Relaxed structures from a DFT study of the etch step (*NH)3SiF + H(g) → (*NH)2SiHF + *NH• (H• breaking the Si-N back bond, from the Si side; NH in place of three of the site's O neighbours) on α-cristobalite SiO2(101) with 4.9 single silanols per nm²

They can include metastable forms and reference structures, such as a clean host or a free molecule. Learned potentials proposed many of the starting structures, and made any amorphous part.

A slab (FH19N3O60Si32, net moment 1 μB), relaxed in r2SCAN+rVV10 with the first 40 atoms held:
115
Lattice="12.8567 0 0 -2.0524 12.6918 0 0 0 22.5" pbc="T T F"
H 7.08 2.814 6
H 3.353 5.987 6
H -0.375 9.16 6
H 8.755 12.333 6
H 1.73 0.184 6.474
H 10.859 3.357 6.474
H 7.132 6.53 6.474
H 3.405 9.703 6.474
O 5.86 1.102 7.332
O 2.133 4.275 7.332
O 11.262 7.448 7.332
O 7.535 10.621 7.332
Si 6.589 2.542 7.355
Si 2.862 5.715 7.355
Si -0.866 8.888 7.355
Si 8.264 12.061 7.355
Si 2.254 0.295 7.843
O 9.267 0.518 7.774
Si 11.383 3.467 7.843
O 5.539 3.691 7.774
Si 7.656 6.64 7.843
O 1.812 6.864 7.774
Si 3.929 9.813 7.843
O 10.941 10.037 7.774
O 0 2.816 7.898
O 9.129 5.989 7.898
O 5.402 9.162 7.898
O 1.675 12.335 7.898
Si 5.232 0.017 8.345
O 2.383 1.84 8.29
Si 1.505 3.19 8.345
O 11.512 5.013 8.29
Si 10.634 6.363 8.345
O 7.785 8.186 8.29
Si 6.907 9.536 8.345
O 4.058 11.358 8.29
O 7.806 2.577 8.414
O 4.078 5.75 8.414
O 0.351 8.923 8.414
O 9.481 12.096 8.414
Si 9.103 1.716 8.859
O 10.408 2.67 8.864
Si 5.378 4.892 8.853
O 6.68 5.847 8.862
Si 1.649 8.064 8.853
O 2.951 9.026 8.866
Si 10.779 11.239 8.851
O -0.772 12.192 8.862
O 5.254 0.61 9.842
O 1.556 3.891 9.795
O 10.654 7.024 9.816
O 6.927 10.15 9.83
O 8.908 1.145 10.365
O 5.202 4.306 10.35
O 1.448 7.497 10.35
O 10.578 10.679 10.35
H 4.687 11.471 10.682
O 0.199 2.202 11.21
Si 0.898 3.656 11.241
O 9.131 5.452 11.246
Si 4.559 0.467 11.302
Si 9.975 6.832 11.263
O 5.561 8.459 11.297
Si 6.253 9.932 11.287
O 1.774 11.713 11.333
O 3.492 1.674 11.506
N 5.139 11.188 11.545
O -0.165 4.823 11.569
O 9.008 8.077 11.599
Si 9.487 1.416 11.861
Si 5.695 4.497 11.883
Si 1.945 7.69 11.882
Si 11.087 10.902 11.871
O 10.978 0.823 12.045
O 9.63 3.015 12.109
O 7.173 3.884 12.117
O 3.414 7.063 12.076
O -0.314 10.238 12.075
O -1.577 12.467 12.227
Si 12.517 1.163 12.334
Si 8.715 4.324 12.338
O 5.777 6.045 12.296
O 2.064 9.253 12.276
O 2.061 3.731 12.369
O 11.142 6.806 12.386
Si 4.953 7.434 12.4
O 7.408 10.018 12.42
Si 1.219 10.621 12.4
N 5.742 0.623 12.516
Si 3.317 2.768 12.694
Si -0.397 5.935 12.73
H 5.897 1.575 12.837
O 4.672 3.648 12.821
O 0.888 6.912 12.833
Si 8.749 9.179 12.762
O 10.014 10.189 12.849
Si 5.065 12.342 12.792
N 8.492 0.64 13
O -0.14 1.84 13.805
O 8.938 4.923 13.836
H 8.93 0.548 13.909
O 5.046 8.059 13.888
O 1.345 11.25 13.898
H 0.764 1.805 14.15
O 2.921 2.016 14.087
H 9.854 4.919 14.15
O -0.759 5.193 14.135
H 5.915 8.292 14.231
O 8.434 8.456 14.182
F 4.926 11.564 14.178
H 3.334 1.163 14.263
H -0.356 4.334 14.302
H 8.854 7.614 14.375
H 2.124 11.001 14.403
H 7.059 2.444 14.661

A slab (FH19N3O60Si32, net moment 1 μB), relaxed in r2SCAN+rVV10 with the first 40 atoms held:
115
Lattice="12.8567 0 0 -2.0524 12.6918 0 0 0 22.5" pbc="T T F"
H 7.08 2.814 6
H 3.353 5.987 6
H -0.375 9.16 6
H 8.755 12.333 6
H 1.73 0.184 6.474
H 10.859 3.357 6.474
H 7.132 6.53 6.474
H 3.405 9.703 6.474
O 5.86 1.102 7.332
O 2.133 4.275 7.332
O 11.262 7.448 7.332
O 7.535 10.621 7.332
Si 6.589 2.542 7.355
Si 2.862 5.715 7.355
Si -0.866 8.888 7.355
Si 8.264 12.061 7.355
Si 2.254 0.294 7.843
O 9.266 0.518 7.774
Si 11.383 3.467 7.843
O 5.539 3.691 7.774
Si 7.656 6.64 7.843
O 1.812 6.864 7.774
Si 3.929 9.813 7.843
O 10.942 10.037 7.774
O 0 2.816 7.898
O 9.129 5.989 7.898
O 5.402 9.162 7.898
O 1.675 12.335 7.898
Si 5.232 0.017 8.345
O 2.383 1.84 8.29
Si 1.505 3.19 8.345
O 11.512 5.013 8.29
Si 10.634 6.363 8.345
O 7.785 8.186 8.29
Si 6.907 9.536 8.345
O 4.058 11.358 8.29
O 7.806 2.577 8.414
O 4.078 5.75 8.414
O 0.351 8.923 8.414
O 9.48 12.096 8.414
Si 10.781 11.239 8.849
Si 9.104 1.719 8.85
O 10.408 2.672 8.868
Si 5.378 4.893 8.851
O 6.681 5.847 8.863
Si 1.649 8.065 8.853
O 2.952 9.021 8.863
O -0.773 12.195 8.862
O 5.281 0.625 9.843
O 1.528 3.885 9.798
O 10.622 6.987 9.834
O 6.951 10.142 9.833
O 8.884 1.121 10.337
O 5.198 4.311 10.347
O 1.442 7.494 10.348
O 10.6 10.665 10.344
H 5.219 11.973 10.762
O 0.117 2.205 11.192
Si 0.837 3.652 11.229
Si 4.62 0.527 11.321
O 9.172 5.342 11.292
Si 9.947 6.769 11.282
Si 6.242 9.996 11.284
O 5.462 8.575 11.35
O 1.853 11.77 11.422
O 3.501 1.716 11.467
N 5.123 11.294 11.52
O -0.211 4.835 11.556
O 8.948 7.996 11.613
Si 9.421 1.285 11.861
Si 5.645 4.555 11.885
Si 1.926 7.701 11.881
Si -1.75 10.892 11.866
O 10.938 0.759 12.007
O 3.387 7.063 12.1
O -0.273 10.293 12.089
O 9.433 2.856 12.244
O 7.1 3.923 12.19
O 5.767 6.116 12.234
O -1.609 12.464 12.221
Si 12.465 1.148 12.313
O 2.071 9.263 12.256
O 1.983 3.712 12.37
Si 8.663 4.267 12.406
O 11.113 6.806 12.406
Si 4.913 7.48 12.418
O 7.428 10.033 12.399
Si 1.265 10.648 12.435
N 5.727 0.893 12.573
Si 3.272 2.789 12.667
Si -0.418 5.94 12.731
Si 8.746 9.149 12.742
H 5.659 1.874 12.833
O 4.582 3.742 12.812
O 0.858 6.926 12.824
O 10.038 10.127 12.812
N 8.53 0.247 12.893
H 7.073 12.197 13.253
Si 6.944 0.24 13.569
O -0.212 1.825 13.784
O 8.922 4.887 13.885
O 5.024 8.036 13.93
O 1.389 11.207 13.96
H 0.686 1.78 14.144
O 2.901 2.021 14.058
O -0.76 5.192 14.136
H 3.342 1.186 14.245
H 9.84 4.886 14.189
O 8.408 8.48 14.183
F 4.55 11.507 14.207
H -0.329 4.35 14.317
H 5.897 8.262 14.269
H 8.863 7.672 14.434
H 2.232 11.034 14.393
H 6.95 1.144 14.742

A slab (FH19N3O60Si32, net moment 1 μB), relaxed in r2SCAN+rVV10 with the first 40 atoms held:
115
Lattice="12.8567 0 0 -2.0524 12.6918 0 0 0 22.5" pbc="T T F"
H 7.08 2.814 6
H 3.353 5.987 6
H -0.375 9.16 6
H 8.755 12.333 6
H 1.73 0.184 6.474
H 10.859 3.357 6.474
H 7.132 6.53 6.474
H 3.405 9.703 6.474
O 5.86 1.102 7.332
O 2.133 4.275 7.332
O 11.262 7.448 7.332
O 7.535 10.621 7.332
Si 6.589 2.542 7.355
Si 2.862 5.715 7.355
Si -0.866 8.888 7.355
Si 8.264 12.061 7.355
Si 2.254 0.295 7.843
O 9.267 0.518 7.774
Si 11.383 3.467 7.843
O 5.539 3.691 7.774
Si 7.656 6.64 7.843
O 1.812 6.864 7.774
Si 3.929 9.813 7.843
O 10.941 10.037 7.774
O 0 2.816 7.898
O 9.129 5.989 7.898
O 5.402 9.162 7.898
O 1.675 12.335 7.898
Si 5.232 0.017 8.345
O 2.383 1.84 8.29
Si 1.505 3.19 8.345
O 11.512 5.013 8.29
Si 10.634 6.363 8.345
O 7.785 8.186 8.29
Si 6.907 9.536 8.345
O 4.058 11.358 8.29
O 7.806 2.577 8.414
O 4.078 5.75 8.414
O 0.351 8.923 8.414
O 9.481 12.096 8.414
Si 5.378 4.895 8.845
Si 1.646 8.065 8.847
Si 9.102 1.714 8.864
O 10.406 2.668 8.864
O 6.679 5.849 8.862
O 2.951 9.022 8.865
Si 10.782 11.238 8.852
O -0.771 12.194 8.862
O 5.264 0.643 9.84
O 1.536 3.867 9.803
O 10.7 6.989 9.825
O 6.889 10.16 9.838
O 5.189 4.306 10.334
O 1.414 7.492 10.334
O 8.894 1.147 10.373
O 10.613 10.666 10.351
Si 4.459 0.547 11.241
O 0.072 2.214 11.198
Si 0.834 3.641 11.23
O 9.137 5.43 11.243
Si 10.025 6.783 11.27
O 5.5 8.472 11.274
Si 6.329 9.871 11.329
O 1.818 11.736 11.324
H 4.855 11.699 11.259
O 3.344 1.728 11.377
O -0.191 4.842 11.539
O 9.083 8.039 11.58
Si 9.423 1.448 11.883
Si 5.66 4.491 11.869
Si 1.929 7.686 11.853
Si -1.734 10.911 11.871
N 5.419 11.184 11.924
O 3.392 7.029 12.012
O 10.885 0.782 12.08
O 9.604 3.034 12.14
O 7.136 3.865 12.095
O -0.263 10.291 12.101
O 2.097 9.253 12.231
O -1.622 12.488 12.198
Si 12.434 1.158 12.329
Si 8.668 4.336 12.339
O 5.772 6.044 12.286
O 1.969 3.707 12.383
O 11.152 6.757 12.424
Si 4.921 7.412 12.359
O 7.513 9.813 12.414
Si 1.277 10.64 12.404
H 6.268 1.393 12.584
N 5.359 0.929 12.654
Si 3.254 2.765 12.651
Si -0.37 5.909 12.749
O 4.591 3.676 12.772
O 0.89 6.924 12.829
Si 8.894 9.086 12.799
O 10.091 10.167 12.857
N 8.316 0.867 13.066
Si 5.778 11.947 13.409
O -0.203 1.834 13.796
O 8.789 4.918 13.848
H 8.325 1.474 13.882
O 5.119 7.976 13.87
O 1.459 11.236 13.901
O 2.88 1.997 14.035
H 0.699 1.76 14.144
H 2.347 11.527 14.14
H -0.353 4.234 14.241
O -0.65 5.147 14.153
H 9.669 5.146 14.171
H 4.537 8.67 14.186
H 6.72 11.203 14.245
H 3.494 1.304 14.3
O 8.834 8.394 14.255
F 4.466 11.986 14.345
H 8.107 7.794 14.439

A slab (FH19N3O60Si32, net moment 1 μB), relaxed in r2SCAN+rVV10 with the first 40 atoms held:
115
Lattice="12.8567 0 0 -2.0524 12.6918 0 0 0 22.5" pbc="T T F"
H 7.08 2.814 6
H 3.353 5.987 6
H -0.375 9.16 6
H 8.755 12.333 6
H 1.73 0.184 6.474
H 10.859 3.357 6.474
H 7.132 6.53 6.474
H 3.405 9.703 6.474
O 5.86 1.102 7.332
O 2.133 4.275 7.332
O 11.262 7.448 7.332
O 7.535 10.621 7.332
Si 6.589 2.542 7.355
Si 2.862 5.715 7.355
Si -0.866 8.888 7.355
Si 8.264 12.061 7.355
Si 2.254 0.295 7.843
O 9.267 0.518 7.774
Si 11.383 3.467 7.843
O 5.539 3.691 7.774
Si 7.656 6.64 7.843
O 1.812 6.864 7.774
Si 3.929 9.813 7.843
O 10.941 10.037 7.774
O 0 2.816 7.898
O 9.129 5.989 7.898
O 5.402 9.162 7.898
O 1.675 12.335 7.898
Si 5.232 0.017 8.345
O 2.383 1.84 8.29
Si 1.505 3.19 8.345
O 11.512 5.013 8.29
Si 10.634 6.363 8.345
O 7.785 8.186 8.29
Si 6.907 9.536 8.345
O 4.058 11.358 8.29
O 7.806 2.577 8.414
O 4.078 5.75 8.414
O 0.351 8.923 8.414
O 9.481 12.096 8.414
Si 5.38 4.895 8.846
Si 9.102 1.715 8.865
O 10.407 2.669 8.865
O 6.68 5.85 8.861
Si 1.648 8.064 8.851
O 2.949 9.026 8.863
Si 10.78 11.237 8.854
O -0.772 12.192 8.863
O 5.251 0.635 9.844
O 1.517 3.865 9.806
O 10.712 7.001 9.817
O 6.886 10.181 9.827
O 5.211 4.302 10.336
O 1.45 7.48 10.339
O 8.889 1.164 10.38
O 10.59 10.663 10.351
Si 4.424 0.578 11.237
O 0.053 2.226 11.225
Si 0.813 3.655 11.234
O 9.126 5.425 11.192
Si 10.002 6.787 11.238
O 5.474 8.503 11.247
H 4.862 11.768 11.199
O 3.333 1.787 11.346
Si 6.29 9.907 11.306
O 1.736 11.789 11.34
O -0.212 4.865 11.531
O 9.037 8.031 11.527
Si 9.396 1.461 11.898
Si 5.651 4.528 11.876
Si 1.922 7.722 11.87
Si 11.072 10.902 11.882
N 5.387 11.231 11.878
O 10.858 0.803 12.111
O 3.384 7.091 12.114
O -0.314 10.296 12.124
O 9.582 3.047 12.168
O 7.129 3.922 12.16
O 2.055 9.299 12.19
O -1.678 12.478 12.214
Si 8.674 4.37 12.335
O 5.76 6.087 12.253
Si 12.41 1.166 12.353
O 1.947 3.739 12.388
O 11.109 6.779 12.416
Si 4.928 7.469 12.378
O 7.474 9.846 12.397
Si 1.226 10.668 12.41
N 5.317 0.987 12.646
H 6.249 1.403 12.579
Si 3.242 2.8 12.641
Si -0.4 5.942 12.731
O 4.568 3.727 12.773
O 0.854 6.958 12.82
Si 8.825 9.06 12.754
O 10.036 10.128 12.852
N 8.277 0.88 13.065
Si 5.707 11.962 13.387
O -0.207 1.828 13.822
O 8.915 5.033 13.807
H 8.276 1.481 13.885
O 5.094 8.111 13.856
O 1.406 11.241 13.914
O 2.866 2.01 14.013
H 0.703 1.765 14.148
H 9.828 4.997 14.127
O -0.719 5.178 14.132
H 8.816 7.356 14.221
H 5.985 8.204 14.211
O 8.571 8.286 14.156
H 6.625 11.199 14.233
H 2.311 11.379 14.217
H 3.486 1.313 14.259
H -0.31 4.32 14.285
F 4.384 12.033 14.297
